Relaxed surfaces of HfN (Fm-3m)

Miller indices refer to the conventional cell with roughly a = 4.5 Å. A slab's termination, or an adsorbate's site, needn't be the most stable one. Unless it was free, the lattice is the bulk crystal's, which may come from another functional.

A (100) slab with F added as an adsorbate (FHf16N16), relaxed in r2SCAN with the first 16 atoms held:
33
Lattice="6.3998 0 0 0 6.3998 0 0 0 21.788" pbc="T T F"
N 1.6 1.6 6.217
N 4.8 1.6 6.217
N 1.6 4.8 6.217
N 4.8 4.8 6.217
Hf 0 0 6.35
Hf 3.2 0 6.35
Hf 0 3.2 6.35
Hf 3.2 3.2 6.35
N 0 0 8.442
N 3.2 0 8.442
N 0 3.2 8.442
N 3.2 3.2 8.442
Hf 1.6 1.6 8.569
Hf 4.8 1.6 8.569
Hf 1.6 4.8 8.569
Hf 4.8 4.8 8.569
Hf 0.018 0.018 10.693
Hf 3.182 0.018 10.693
Hf 0.018 3.182 10.693
Hf 3.182 3.182 10.693
N 4.8 1.6 10.848
N 1.6 4.8 10.848
N 1.6 1.6 10.891
N 4.8 4.8 10.869
Hf 4.8 1.6 12.918
Hf 1.6 4.8 12.918
Hf 4.8 4.8 12.918
N 3.207 3.207 13.021
N 6.392 3.207 13.021
N 3.207 6.392 13.021
N 6.392 6.392 13.021
Hf 1.6 1.6 13.202
F 1.6 1.6 15.142

A (100) slab with F added as an adsorbate (FHf16N16), relaxed in r2SCAN with the first 16 atoms held:
33
Lattice="6.3998 0 0 0 6.3998 0 0 0 21.788" pbc="T T F"
N 1.6 1.6 6.217
N 4.8 1.6 6.217
N 1.6 4.8 6.217
N 4.8 4.8 6.217
Hf 0 0 6.35
Hf 3.2 0 6.35
Hf 0 3.2 6.35
Hf 3.2 3.2 6.35
N 0 0 8.442
N 3.2 0 8.442
N 0 3.2 8.442
N 3.2 3.2 8.442
Hf 1.6 1.6 8.569
Hf 4.8 1.6 8.569
Hf 1.6 4.8 8.569
Hf 4.8 4.8 8.569
Hf 0.018 0 10.682
Hf 3.182 0 10.682
Hf 0.038 3.2 10.711
Hf 3.162 3.2 10.711
N 4.8 1.616 10.842
N 4.8 4.784 10.842
N 1.6 1.594 10.94
N 1.6 4.806 10.94
N 3.293 0 12.898
N 6.306 0 12.898
Hf 4.8 1.6 12.901
Hf 4.8 4.799 12.901
Hf 1.6 1.536 13.086
N 0.012 3.2 13.101
N 3.188 3.2 13.101
Hf 1.6 4.864 13.086
F 1.6 0 14.752
